Relaxed crystal structures

HfZn2Ga (P4/mmm), relaxed in r2SCAN:
{"group": "P4/mmm", "cell": {"a": 3.957, "c": 4.084}, "sites": [["Hf", "1a", 0, 0, 0], ["Zn", "2e", 0, 0.5, 0.5], ["Ga", "1c", 0.5, 0.5, 0]]}
